Relaxed crystal structures

KNaPdTe2 (Pmmn), relaxed in r2SCAN:
{"group": "Pmmn", "origin": 2, "cell": {"a": 3.969, "b": 7.73, "c": 9.779}, "sites": [["Pd", "2a", 0.25, 0.25, 0.2328], ["Te", "4e", 0.25, 0.5209, 0.7666], ["Na", "2b", 0.25, 0.75, 0.0407], ["K", "2b", 0.25, 0.75, 0.4534]]}

K2PdPo2 (Immm), relaxed in r2SCAN:
{"group": "Immm", "cell": {"a": 10.573, "b": 8.062, "c": 4.118}, "sites": [["Pd", "2a", 0, 0, 0], ["Po", "4h", 0, 0.2273, 0.5], ["K", "4f", 0.2922, 0, 0.5]]}

CsKPdPo2 (Pmmn), relaxed in r2SCAN:
{"group": "Pmmn", "origin": 2, "cell": {"a": 4.153, "b": 8.295, "c": 11.107}, "sites": [["Pd", "2a", 0.25, 0.25, 0.2343], ["Po", "4e", 0.25, 0.5308, 0.7655], ["K", "2b", 0.25, 0.75, 0.0444], ["Cs", "2b", 0.25, 0.75, 0.4542]]}

KLaPd2O4 (P4/mmm), relaxed in r2SCAN:
{"group": "P4/mmm", "cell": {"a": 4.023, "c": 7.265}, "sites": [["La", "1c", 0.5, 0.5, 0], ["K", "1d", 0.5, 0.5, 0.5], ["Pd", "2g", 0, 0, 0.2552], ["O", "4i", 0, 0.5, 0.2108]]}

KAcPd2O4 (P4/mmm), relaxed in r2SCAN:
{"group": "P4/mmm", "cell": {"a": 4.063, "c": 7.365}, "sites": [["Ac", "1c", 0.5, 0.5, 0], ["K", "1d", 0.5, 0.5, 0.5], ["Pd", "2g", 0, 0, 0.2618], ["O", "4i", 0, 0.5, 0.2196]]}
